Relaxed structures: C2/c SnNb2O6(100) on P63/mmc WSe2(0001)

2 cells of SnNb2O6(100) on 6 of WSe2(0001), with [001] along [1-100]; the film is strained by +3.0% and +1.5% in the plane and −1.3% along its normal. The learned potential PET-MAD placed the film on the substrate, for up to three pairs of terminations. DFT then relaxed up to 6 Å on each side of the interface, with the rest of the substrate held and the rest of the film rigid, and the same atoms of each slab alone.

The interface (24 Nb, 72 O, 48 Se, 12 Sn and 24 W atoms), relaxed in r2SCAN+rVV10:
180
Lattice="0 5.7146 0 -9.8979 0 0 0 0 64" pbc="T T F"
Se -8.242 0.946 6.697
Se -4.942 0.946 6.697
Se -1.643 0.946 6.697
Se -9.892 3.803 6.697
Se -6.592 3.803 6.697
Se -3.293 3.803 6.697
W -9.894 1.898 8.361
W -6.595 1.898 8.361
W -3.296 1.898 8.361
W -8.245 4.755 8.361
W -4.945 4.755 8.361
W -1.646 4.755 8.361
Se -8.245 0.945 10.021
Se -4.945 0.945 10.021
Se -1.646 0.945 10.021
Se -9.894 3.803 10.021
Se -6.595 3.803 10.021
Se -3.296 3.803 10.021
Se -6.599 1.905 13.337
Se -3.299 1.905 13.337
Se 0 1.905 13.337
Se -8.248 4.762 13.337
Se -4.949 4.762 13.337
Se -1.65 4.762 13.337
W -8.248 0.952 15.003
W -4.949 0.952 15.003
W -1.65 0.952 15.003
W -6.599 3.81 15.003
W -3.299 3.81 15.003
W 0 3.81 15.003
Se -6.599 1.905 16.67
Se -3.299 1.905 16.67
Se 0 1.905 16.67
Se -8.248 4.762 16.67
Se -4.949 4.762 16.67
Se -1.65 4.762 16.67
Se -8.248 0.952 19.879
Se -4.949 0.952 19.879
Se -1.65 0.952 19.879
Se -6.599 3.81 19.879
Se -3.299 3.81 19.879
Se 0 3.81 19.879
W -6.599 1.905 21.545
W -3.299 1.905 21.545
W 0 1.905 21.545
W -8.248 4.762 21.545
W -4.949 4.762 21.545
W -1.65 4.762 21.545
Se -8.248 0.952 23.211
Se -4.949 0.952 23.211
Se -1.65 0.952 23.211
Se -6.599 3.81 23.211
Se -3.299 3.81 23.211
Se 0 3.81 23.211
Se -9.862 1.902 26.502
Se -6.558 1.908 26.5
Se -3.258 1.897 26.5
Se -8.211 4.769 26.49
Se -4.908 4.767 26.494
Se -1.611 4.764 26.497
W -1.612 0.948 28.175
W -8.208 0.95 28.164
W -4.908 0.952 28.169
W -9.856 3.814 28.158
W -6.562 3.823 28.156
W -3.261 3.803 28.156
Se -9.851 1.912 29.828
Se -6.563 1.925 29.815
Se -3.261 1.905 29.844
Se -1.614 4.744 29.821
Se -8.21 4.764 29.836
Se -4.904 4.754 29.826
Sn -5.88 0.563 33.005
Sn -0.92 0.651 32.969
O -4.975 2.369 33.675
O -0.005 2.409 33.684
O -9.121 5.42 33.757
O -4.143 5.389 33.759
O -7.007 1.293 34.802
O -2.048 1.3 34.791
O -6.723 4.311 34.786
O -1.779 4.307 34.808
Nb -5.652 2.901 35.286
Nb -0.703 2.907 35.3
Nb -8.251 5.665 35.343
Nb -3.285 5.667 35.345
O -9.083 3.868 36.132
O -4.139 3.861 36.129
O -9.628 1.011 36.178
O -4.678 1.006 36.175
O -6.647 2.618 37.145
O -1.698 2.618 37.152
O -7.173 5.473 37.218
O -2.224 5.474 37.219
Nb -5.694 0.733 38.005
Nb -0.744 0.734 38.008
Nb -8.113 3.594 38.019
Nb -3.17 3.595 38.019
O -9.164 2.171 38.467
O -4.215 2.171 38.467
O -9.584 5.027 38.472
O -4.635 5.027 38.472
O -6.462 1.21 39.661
O -1.513 1.21 39.661
O -7.338 4.062 39.665
O -2.389 4.062 39.665
Sn -7.977 0.297 40.888
Sn -3.028 0.297 40.888
Sn -5.82 3.154 40.884
Sn -0.871 3.154 40.884
O -7.334 2.245 42.11
O -2.385 2.245 42.11
O -6.465 5.098 42.113
O -1.516 5.098 42.113
O -9.584 1.28 43.3
O -4.635 1.28 43.3
O -9.164 4.137 43.302
O -4.215 4.137 43.302
Nb -8.114 2.712 43.761
Nb -3.165 2.712 43.761
Nb -5.684 5.569 43.763
Nb -0.735 5.569 43.763
O -7.187 0.815 44.575
O -2.238 0.815 44.575
O -6.612 3.672 44.578
O -1.663 3.672 44.578
O -9.091 2.477 45.624
O -4.142 2.477 45.624
O -9.657 5.339 45.624
O -4.708 5.339 45.624
Nb -8.159 0.583 46.439
Nb -3.209 0.583 46.439
Nb -5.638 3.44 46.438
Nb -0.689 3.44 46.438
O -6.69 2.017 46.895
O -1.741 2.017 46.895
O -7.11 4.872 46.901
O -2.161 4.872 46.901
O -8.936 1.056 48.09
O -3.987 1.056 48.09
O -9.813 3.908 48.094
O -4.864 3.908 48.094
Sn -5.502 0.142 49.316
Sn -0.553 0.142 49.316
Sn -8.294 2.999 49.313
Sn -3.345 2.999 49.313
O -9.808 2.09 50.539
O -4.859 2.09 50.539
O -8.939 4.944 50.541
O -3.99 4.944 50.541
O -7.109 1.126 51.729
O -2.16 1.126 51.729
O -6.689 3.982 51.731
O -1.741 3.982 51.731
Nb -5.639 2.558 52.19
Nb -0.691 2.558 52.19
Nb -8.158 5.415 52.191
Nb -3.209 5.415 52.191
O -9.108 3.527 52.99
O -4.159 3.527 52.99
O -9.616 0.685 53.057
O -4.667 0.685 53.057
O -6.669 2.267 54.023
O -1.72 2.267 54.023
O -7.169 5.128 54.066
O -2.22 5.128 54.066
Nb -5.679 0.388 54.909
Nb -0.73 0.388 54.909
Nb -8.037 3.338 54.884
Nb -3.088 3.338 54.884
O -9.495 4.748 55.384
O -4.546 4.748 55.384
O -9.307 2.033 55.456
O -4.358 2.033 55.456
O -7.119 3.565 56.441
O -2.171 3.565 56.441
O -6.384 0.844 56.535
O -1.435 0.844 56.535
Sn -5.483 2.576 57.301
Sn -0.534 2.576 57.301

The strained slab of C2/c SnNb2O6(100) alone (24 Nb, 72 O and 12 Sn atoms), relaxed in r2SCAN+rVV10:
108
Lattice="0 5.7146 0 -9.8979 0 0 0 0 38.4" pbc="T T F"
Sn -5.852 0.682 7.03
Sn -0.903 0.682 7.031
O -9.89 2.413 7.792
O -4.941 2.413 7.792
O -9.153 5.419 7.871
O -4.204 5.419 7.87
O -6.981 1.26 8.856
O -2.032 1.26 8.856
O -6.768 4.267 8.914
O -1.819 4.267 8.914
Nb -5.651 2.897 9.409
Nb -0.702 2.897 9.409
Nb -8.241 5.656 9.43
Nb -3.292 5.656 9.43
O -9.102 3.867 10.241
O -4.154 3.868 10.241
O -9.614 1.009 10.288
O -4.665 1.009 10.287
O -6.655 2.599 11.249
O -1.706 2.599 11.249
O -7.17 5.469 11.32
O -2.221 5.469 11.32
Nb -5.694 0.727 12.108
Nb -0.745 0.727 12.108
Nb -8.119 3.593 12.127
Nb -3.17 3.593 12.127
O -9.16 2.167 12.572
O -4.211 2.167 12.572
O -9.58 5.022 12.578
O -4.631 5.022 12.578
O -6.458 1.206 13.768
O -1.509 1.206 13.768
O -7.334 4.058 13.771
O -2.385 4.058 13.771
Sn -7.973 0.293 14.994
Sn -3.024 0.293 14.994
Sn -5.816 3.149 14.99
Sn -0.867 3.149 14.99
O -7.33 2.24 16.216
O -2.381 2.24 16.216
O -6.461 5.094 16.219
O -1.512 5.094 16.219
O -9.58 1.276 17.406
O -4.631 1.276 17.406
O -9.16 4.133 17.408
O -4.211 4.133 17.408
Nb -8.11 2.708 17.867
Nb -3.161 2.708 17.867
Nb -5.68 5.565 17.869
Nb -0.731 5.565 17.869
O -7.183 0.811 18.681
O -2.234 0.811 18.681
O -6.608 3.668 18.684
O -1.659 3.668 18.684
O -9.087 2.473 19.73
O -4.138 2.473 19.73
O -9.653 5.334 19.73
O -4.704 5.334 19.73
Nb -8.155 0.578 20.545
Nb -3.205 0.578 20.545
Nb -5.634 3.436 20.544
Nb -0.685 3.436 20.544
O -6.686 2.013 21.001
O -1.737 2.013 21.001
O -7.106 4.868 21.007
O -2.157 4.868 21.007
O -8.932 1.051 22.196
O -3.983 1.051 22.196
O -9.809 3.903 22.2
O -4.86 3.903 22.2
Sn -5.498 0.138 23.422
Sn -0.549 0.138 23.422
Sn -8.29 2.995 23.419
Sn -3.341 2.995 23.419
O -9.804 2.086 24.645
O -4.855 2.086 24.645
O -8.935 4.939 24.647
O -3.986 4.939 24.647
O -7.105 1.122 25.835
O -2.156 1.122 25.835
O -6.686 3.978 25.837
O -1.737 3.978 25.837
Nb -5.636 2.553 26.296
Nb -0.686 2.553 26.296
Nb -8.154 5.41 26.297
Nb -3.205 5.41 26.297
O -9.104 3.523 27.096
O -4.155 3.523 27.096
O -9.612 0.681 27.163
O -4.663 0.681 27.163
O -6.665 2.263 28.128
O -1.716 2.263 28.128
O -7.165 5.123 28.172
O -2.216 5.123 28.172
Nb -5.675 0.384 29.015
Nb -0.726 0.384 29.015
Nb -8.033 3.334 28.99
Nb -3.084 3.334 28.99
O -9.491 4.744 29.49
O -4.542 4.744 29.49
O -9.303 2.029 29.562
O -4.354 2.029 29.562
O -7.115 3.561 30.547
O -2.167 3.561 30.547
O -6.38 0.84 30.641
O -1.431 0.84 30.641
Sn -5.479 2.572 31.407
Sn -0.53 2.572 31.407
